Relaxed structures from a DFT study of interstitial H near the interface of HfO2/SiO2 on Si0.75Ge0.25(001) strained to Si

They can include metastable forms and reference structures, such as a clean host or a free molecule. Learned potentials proposed many of the starting structures, and made any amorphous part.

A periodic cell (Ge44H9Hf66O260Si200, charge -1), relaxed in HSE06:
579
Lattice="10.8885 10.8885 0 -10.8885 10.8885 0 1.0626 -0.3853 38.1647" pbc="T T T"
O 2.939 13.644 0.129
O -2.499 8.092 0.159
Si -1.329 9.217 0.206
O -7.965 13.586 0.247
Si 4.126 14.759 0.227
O -2.443 19.009 0.223
Si -1.32 20.185 0.211
Si 4.182 9.358 0.316
Si -6.763 14.685 0.286
Si 2.096 17.977 0.286
Si -1.598 3.547 0.422
Si -3.635 6.965 0.409
Si 2.057 7.088 0.374
Si -6.688 9.378 0.371
Si 1.707 12.611 0.37
Si -9.057 12.41 0.55
Si -3.247 12.651 0.537
Si 7.621 12.714 0.457
Si -3.538 17.852 0.514
Si -1.627 14.436 0.556
Si 0.354 19.051 1.515
Si 3.142 5.478 1.65
Si 0.327 8.158 1.575
Ge 2.937 10.92 1.575
Si 8.576 10.945 1.637
Si -5.091 13.625 1.646
Si 5.777 13.658 1.589
Si 3.138 16.397 1.639
Ge 0.177 2.685 1.729
Ge -2.47 5.351 1.683
Ge -5.191 8.152 1.708
Ge 5.691 8.16 1.681
Si -2.262 10.893 1.679
Ge -7.836 10.852 1.792
Ge 0.178 13.61 1.819
Ge -2.444 16.249 1.824
Si 4.407 12.254 2.938
Ge 1.632 4.167 2.99
Si -0.999 6.755 2.965
Si 1.611 9.532 3.019
Ge -3.765 9.594 3.025
Ge 7.107 9.614 2.997
Ge 1.652 15.097 3.021
Si -0.944 17.683 2.992
Si -3.868 4.079 3.113
Si -6.48 6.775 3.139
Si 4.413 6.775 3.125
Si -9.277 9.469 3.066
Si -6.411 12.253 3.06
Si -1.047 1.284 3.174
Si -1.018 12.146 3.215
Si -3.87 14.951 3.176
Si -2.462 2.701 4.43
Si 0.279 5.466 4.436
Ge -2.387 8.12 4.377
Si -7.888 8.151 4.438
Si 2.995 8.177 4.389
Si 5.697 10.923 4.396
Ge -7.865 13.612 4.384
Ge 3.036 13.609 4.362
Ge -2.387 19.038 4.36
Si -5.142 5.442 4.515
Si -10.559 10.837 4.492
Si 0.357 10.83 4.525
Si -5.135 10.903 4.469
Si -2.444 13.571 4.461
Si -5.157 16.338 4.533
Si 0.302 16.384 4.473
Si -1.079 4.074 5.791
Si -3.768 6.803 5.84
Si 1.642 6.823 5.755
Si -6.514 9.523 5.809
Si -1.053 9.488 5.8
Si 4.365 9.534 5.779
Si -9.218 12.24 5.819
Si -3.791 12.238 5.819
Si 7.06 12.246 5.765
Si 1.687 12.254 5.827
Si -6.547 14.981 5.809
Si -1.066 14.97 5.799
Si 4.357 14.971 5.794
Si -3.762 17.705 5.827
Si 1.659 17.706 5.811
Si -1.065 20.396 5.794
Si 0.286 2.713 7.172
Si -2.405 5.446 7.188
Ge 2.981 5.464 7.177
Ge 0.268 8.114 7.19
Si -5.147 8.165 7.194
Si 5.737 8.178 7.172
Si -7.849 10.911 7.187
Ge -2.426 10.858 7.179
Si 3.047 10.912 7.185
Ge 8.432 10.875 7.15
Ge -5.196 13.59 7.168
Si 0.297 13.608 7.181
Ge 5.695 13.585 7.164
Si -2.405 16.344 7.183
Ge 3.002 16.33 7.192
Ge 0.259 19.02 7.193
Si -1.077 1.351 8.535
Si 4.393 6.806 8.55
Si -1.058 12.241 8.549
Ge -3.817 4.101 8.561
Si 1.613 4.087 8.558
Si -6.49 6.793 8.566
Si -1.093 6.774 8.612
Si -3.801 9.512 8.583
Ge 1.644 9.55 8.556
Si 7.079 9.521 8.57
Ge -9.248 9.553 8.563
Si -6.524 12.243 8.6
Si 4.368 12.241 8.601
Ge -3.819 15 8.558
Si 1.622 14.972 8.573
Si -1.096 17.671 8.61
Si 0.213 -0.015 9.926
Si 3.013 2.775 9.912
Si -5.13 10.896 9.944
Si 0.225 10.869 9.933
Si 5.76 10.896 9.945
Si 3.017 13.656 9.921
Ge -2.46 2.673 9.963
Si -5.187 5.445 9.968
Si 0.275 5.423 9.961
Si 5.695 5.456 9.958
Ge -7.856 8.151 9.967
Si -2.456 8.158 9.96
Ge 3.037 8.156 9.968
Si 8.426 8.167 9.951
Ge -2.46 13.568 9.958
Si 0.274 16.317 9.96
Si 1.618 1.377 11.14
Si 1.622 12.263 11.15
Si -1.119 4.09 11.29
Si -3.838 6.809 11.296
Si 1.626 6.786 11.332
Si 7.044 6.821 11.291
Si -6.449 9.54 11.291
Si 4.44 9.546 11.297
Si -1.125 14.988 11.291
Si 1.622 17.676 11.336
Si 4.368 4.098 11.365
Si -1.128 9.524 11.363
Si 9.756 9.525 11.36
Si -3.825 12.214 11.403
Si 7.063 12.209 11.409
Si 4.371 14.98 11.372
Ge -7.869 10.97 12.514
Ge 3.023 10.974 12.525
Ge 0.222 13.525 12.548
Ge 0.231 2.633 12.552
Ge -2.495 5.447 12.693
Si 3.034 5.517 12.714
Si 0.266 8.152 12.688
Ge -2.502 16.352 12.695
Si 3.032 16.403 12.711
Si 0.261 19.044 12.69
Ge -5.147 8.17 12.752
Ge 5.742 8.177 12.757
Si -2.497 10.842 12.803
Si 8.392 10.837 12.808
Si -5.173 13.602 12.768
Si 5.717 13.595 12.774
Ge 1.619 4.054 13.888
Si -9.189 9.569 13.873
Si 1.695 9.572 13.876
Ge 1.608 14.948 13.884
Si -1.095 6.82 14.076
Si -6.547 12.201 14.081
Si -1.078 12.192 14.065
Si 4.339 12.208 14.094
Si 9.821 12.181 14.063
Si -1.101 17.723 14.088
Si -6.605 6.903 14.185
Si 4.28 6.913 14.188
Si -3.863 14.988 14.155
Si 7.04 14.97 14.156
Ge -3.805 9.501 14.347
Ge 7.084 9.503 14.359
Si 2.681 2.472 15.235
Si 0.07 5.178 15.233
Si 2.668 13.37 15.234
Si 0.067 16.078 15.235
Si 0.592 0.145 15.291
Si -2.135 2.934 15.32
Si 0.583 11.04 15.287
Si -2.147 13.845 15.313
Si -5.003 5.735 15.433
Si 5.875 5.751 15.45
Si -7.587 8.756 15.363
Si 3.301 8.768 15.364
Si -5.781 10.4 15.4
Si 5.107 10.407 15.407
Si -2.596 7.803 15.613
Si 8.291 7.811 15.644
O 1.61 1.343 15.723
O 1.604 12.235 15.725
O -1.028 4.063 15.786
O -1.035 14.967 15.783
O -3.782 6.72 15.884
O 7.108 6.722 15.899
H 0.838 5.785 16.339
H 0.826 16.675 16.352
O 3.079 3.26 16.59
O 8.199 13.043 16.645
O -2.714 13.088 16.641
O 3.046 14.18 16.583
O 0.327 10.217 16.683
O 0.34 21.104 16.691
O 5.118 5.404 16.849
O 2.522 8.661 16.836
H -5.53 10.825 16.806
H 5.357 10.824 16.816
O 5.143 16.253 16.833
O 2.517 19.526 16.831
O -1.947 8.06 17.097
O -1.961 18.958 17.135
Si 1.298 9.353 17.675
Si 1.309 20.236 17.682
O 6.449 14.358 17.999
O -4.415 14.454 18.023
Si 2.586 3.357 18.126
O -0.825 5.885 18.121
Si -3.04 13.609 18.139
Si 7.856 13.565 18.14
Si 2.581 14.256 18.128
O 1.062 3.952 18.22
Si 5.318 15.486 18.234
O -0.836 16.799 18.171
Si 5.302 4.65 18.26
Si -1.064 7.47 18.332
O 1.065 14.859 18.263
O 0.368 8.218 18.35
Si -1.077 18.386 18.381
O 0.361 19.126 18.376
O -1.687 3.468 18.616
O -1.674 14.361 18.628
O 2.686 12.78 18.745
O 3.817 4.212 18.771
Si -0.394 4.463 18.787
O -8.911 10.258 18.835
O 1.933 10.272 18.839
O -8.233 12.783 18.773
O 3.826 15.098 18.765
Si -0.397 15.372 18.823
O -3.465 12.393 19.08
O 7.473 12.365 19.123
O -4.916 5.507 19.398
O 5.909 5.579 19.435
O -1.853 7.695 19.748
Si -8.856 11.632 19.703
Si 2.058 11.647 19.692
O -1.853 18.646 19.804
O 0.504 1.223 20.019
O -4.186 10.035 20.014
O 6.613 10.074 20.131
O 0.58 12.209 20.073
Si -3.337 11.395 20.335
O -0.202 4.696 20.358
Si 7.493 11.421 20.426
O -0.224 15.606 20.395
O -1.729 11.148 20.46
O 9.081 11.112 20.647
Si -4.564 5.13 20.935
O 2.92 11.433 21.028
Si -4.595 16.09 20.966
O -8.032 11.464 21.063
Si -0.529 1.005 21.218
Si -0.537 11.938 21.183
O -3.159 15.425 21.245
O -3.124 4.5 21.262
Si -1.708 7.947 21.345
Hf -4.901 8.743 21.306
Si -1.751 18.879 21.41
Hf 5.919 8.806 21.458
O 5.181 15.019 21.532
O -4.594 6.609 21.607
O -5.718 15.083 21.581
O 6.29 6.677 21.656
O -0.601 8.962 21.738
O -3.751 12.011 21.749
O 3.144 16.617 21.745
O 3.165 5.792 21.822
O 7.007 12.089 21.802
O -0.617 19.846 21.85
O -0.908 2.39 22.047
Hf -1.213 4.434 21.972
O -6.758 8.191 21.974
O 4.069 8.254 22.029
O -0.956 13.298 22.037
Hf -1.273 15.351 21.987
O -3.087 8.479 22.102
O -1.583 6.545 22.199
O 7.775 8.558 22.195
O -1.656 17.46 22.239
O 1.542 18.676 22.208
O 2.715 3.209 22.345
O 1.472 7.73 22.286
O 2.754 14.002 22.258
Si 3.78 15.225 22.284
Si 3.787 4.398 22.363
Si 2.961 18.058 22.436
O 0.171 0.291 22.493
Si 2.93 7.218 22.518
O 0.074 11.182 22.478
O -5.376 10.12 22.632
O 5.361 10.253 22.753
Hf 3.048 11.939 22.941
Hf -7.844 12.005 22.979
O 0.309 4.816 23.303
Hf 0.611 9.261 23.267
O 0.293 15.692 23.3
Hf 0.691 20.145 23.283
Hf -3.379 6.577 23.403
O 2.506 9.97 23.433
O -6.035 12.758 23.354
Hf 7.482 6.655 23.494
O -8.273 9.995 23.503
Hf -4.429 11.733 23.597
Hf 6.504 11.736 23.702
O 4.81 12.824 23.717
O 1.476 1.887 23.926
O -4.504 4.96 23.917
O 1.481 12.726 23.869
O 3.738 15.452 23.939
O 3.748 4.642 24.012
O -4.53 15.946 23.977
Hf -0.525 1.556 24.121
O -2.119 4.861 24.06
O -5.064 7.543 24.142
Hf -6.438 9.092 24.12
Hf -0.566 12.447 24.097
O 8.323 12.872 24.148
O -2.138 15.743 24.092
O 3.284 18.04 24.102
O 3.246 7.247 24.197
O 5.787 7.64 24.209
O -2.607 12.869 24.18
Hf 4.351 9.217 24.287
Hf 1.745 14.723 24.334
Hf 1.762 3.863 24.369
O 0.504 18.691 24.74
Hf -0.569 6.068 24.832
O 0.468 7.86 24.782
O -2.276 7.455 24.851
O -0.363 10.626 24.867
O 10.551 10.617 24.888
Hf -0.57 16.911 24.891
O -4.868 10.177 25.003
O -2.259 18.309 24.97
O 6.106 10.17 25.096
Hf -3.537 14.494 25.133
Hf 7.415 14.494 25.142
Hf 4.947 16.768 25.069
Hf 4.924 5.969 25.171
O 3.599 11.248 25.201
O -7.311 11.594 25.332
O -0.012 3.086 25.433
O 0.007 13.963 25.41
O 1.246 5.535 25.61
O -4.568 12.629 25.633
O 1.289 16.373 25.591
O 6.482 12.584 25.682
Hf 4.445 13.084 25.851
O -7.303 8.821 25.994
O 5.491 14.906 26.04
O 2.582 3.121 26.111
Hf 2.041 7.347 26.142
O 2.618 13.904 26.05
O -5.408 15.007 26.067
Hf 2.089 18.214 26.09
O 3.604 8.802 26.181
Hf -6.452 13.233 26.34
O -4.313 6.286 26.401
O 6.581 6.283 26.519
O -2.452 9.796 26.586
O 3.689 16.926 26.605
O -1.253 6.034 26.689
O 3.618 6.065 26.696
O 8.497 9.739 26.718
Hf -2.741 7.631 26.849
O -1.175 16.865 26.773
Hf -0.532 10.411 26.912
Hf -7.973 10.485 26.925
Hf -4.26 10.676 26.861
O 1.322 0.781 27.022
O -3.009 3.807 27.039
Hf 8.199 7.544 26.984
O 1.156 9.142 26.983
Hf 10.416 10.448 26.951
Hf 2.875 10.495 27.044
Hf 6.704 10.58 26.976
O 1.313 11.673 26.981
O -3.041 14.601 27.035
O 1.149 19.994 26.955
O -1.087 12.339 27.19
O 9.782 12.348 27.207
Hf 0.829 2.723 27.324
Hf 0.806 13.603 27.32
O 4.574 11.786 27.495
O -6.234 11.559 27.601
O -4.553 8.859 27.675
O 6.402 8.757 27.784
Hf -4.519 15.734 28.02
Hf 6.37 15.858 27.982
O -1.053 8.024 28.056
O 1.888 17.808 28.129
O 1.751 6.929 28.215
O -1.021 18.772 28.229
O -0.596 3.942 28.289
O 7.126 12.018 28.344
O -5.987 14.124 28.29
O -3.721 11.96 28.353
O -0.644 14.781 28.367
O 2.189 3.767 28.496
Hf -2.165 13.361 28.527
Hf 8.739 13.44 28.501
O 4.745 14.573 28.515
O 2.083 14.721 28.478
O -3.021 6.261 28.596
Hf 3.269 16.368 28.602
Hf 3.11 5.542 28.738
O -2.967 16.981 28.692
Hf -1.094 5.9 28.79
O -8.099 9.654 28.859
Hf -1.014 16.727 28.922
O 5.051 6.22 29.028
O -5.786 6.421 28.954
O 2.593 9.742 28.984
O 10.554 10.296 29.026
O -0.393 10.356 29.006
Hf 0.675 8.551 29.092
Hf 0.798 19.383 29.056
Hf 5.439 12.82 29.277
O 0.804 1.86 29.482
Hf -5.293 8.391 29.508
Hf -5.397 12.55 29.492
O 0.857 12.77 29.498
O 7.083 14.348 29.482
Hf 5.579 8.223 29.592
O -3.737 14.33 29.587
O 5.24 10.323 29.798
O -5.625 10.499 29.942
O 3.62 12.367 30.038
O -7.337 12.374 30.091
O -0.029 6.977 30.192
O 0.275 17.755 30.204
Hf 2.283 13.877 30.35
Hf 2.198 3 30.408
O -1.699 12.769 30.403
O 9.115 12.796 30.378
O -3.664 8.325 30.483
O 2.946 15.968 30.517
O -1.68 4.743 30.58
O 2.698 5.037 30.586
O 7.141 8.057 30.61
Hf -7.591 10.326 30.648
Hf 3.456 10.296 30.653
Hf -0.085 11.399 30.696
Hf 10.751 11.425 30.705
O 1.219 20.28 30.912
O 4.09 8.333 30.99
O -6.652 8.489 31.009
O 0.83 9.328 31.012
O -1.465 15.558 30.98
O 5.656 13.427 31.341
O 9.574 8.627 31.439
O -5.244 13.491 31.459
Hf 7.664 14.114 31.497
O 0.624 3.642 31.565
Hf -3.106 14.16 31.553
O 1.003 14.699 31.742
O 1.767 0.891 31.849
Si -0.692 4.538 31.808
O 1.843 11.722 31.782
Si 8.047 8.496 31.865
Si -3.329 8.485 32.048
O -3.982 4.974 32.193
Hf 0.101 7.846 32.243
Si -0.367 15.453 32.152
Hf 0.389 18.822 32.194
O -1.889 7.896 32.322
O -1.095 10.923 32.339
O 3.365 14.231 32.29
O 3.211 3.416 32.406
O 7.496 9.913 32.405
O -3.847 15.752 32.404
O 2.377 18.132 32.404
O -3.556 10.006 32.526
O 9.831 11.205 32.456
O -0.101 5.789 32.618
O 2.082 6.9 32.604
Hf 2.499 16.116 32.586
O 7.568 12.546 32.711
Si 4.711 13.456 32.675
Si -6.265 13.561 32.743
O -4.564 7.649 32.821
O 3.095 9.787 32.827
O -3.094 12.617 32.791
O 0.251 16.812 32.755
O -1.647 3.723 32.885
O 7.931 7.315 32.947
O -7.791 9.862 32.875
Hf 1.815 4.846 33.046
Si 8.329 11.169 33.03
O -6.766 12.044 33.023
O 4.188 11.954 33.018
O 4.59 16.858 33.023
Hf 3.713 7.834 33.131
Hf -6.849 8.034 33.073
Si -2.511 11.144 33.059
Si 2.674 11.323 33.142
Si -4.669 5.992 33.188
Si -8.253 11.389 33.191
Si 6.869 6.154 33.345
O 5.378 6.776 33.259
O -0.983 14.516 33.343
O 5.397 14.188 33.966
O 0.161 19.59 34.02
O 0.18 8.679 34.05
O -5.606 14.204 34.083
O 0.489 3.745 34.264
Si -1.087 3.679 34.481
O 1.942 11.627 34.513
O 1.958 0.755 34.612
O 8.238 10.95 34.648
O 2.426 16.15 34.553
O 2.754 5.256 34.689
O -3.979 6.029 34.663
O -2.416 10.923 34.676
O -3.506 16.611 34.827
Si -0.647 14.354 34.956
O 3.491 18.54 34.952
O 3.208 7.766 35.061
O -1.656 4.973 35.234
O 9.032 13.346 35.199
O 0.885 13.848 35.279
O -1.769 7.541 35.421
Si -0.212 8.068 35.479
O -1.66 13.273 35.532
O 3.621 13.317 35.533
Si 5.209 13.694 35.524
O -1.554 18.323 35.544
Si -0.104 19.061 35.518
Si -2.64 6.184 35.581
Si 7.969 12.189 35.632
O -4.226 12.597 35.608
Si 2.088 12.793 35.636
Si -5.502 13.558 35.579
O -1.041 15.778 35.592
Si 2.507 17.394 35.573
Si 2.386 6.501 35.657
O 0.78 6.795 35.696
Si -2.716 12.084 35.742
O -6.808 12.639 35.732
O 6.374 12.57 35.658
Si -2.23 16.882 35.77
Si 2.503 1.518 35.95
O 1.037 17.986 35.871
H 1.785 2.771 36.143
O 0.012 9.082 36.767
O 5.482 14.698 36.787
O -0.048 20.131 36.777
O -5.386 14.579 36.851
O 2.921 16.817 37.043
O -3.134 6.078 37.127
O 8.318 11.75 37.137
O 1.972 12.094 37.093
H -0.102 3.561 37.226
O 2.691 5.983 37.159
H 5.891 9.552 37.276
O -8.542 11.465 37.268
O -2.525 11.565 37.252
O -2.859 16.78 37.261
H -4.983 9.64 37.364
H -0.034 14.495 37.423
O -6.75 7.934 38.014
O 4.135 7.869 38.023
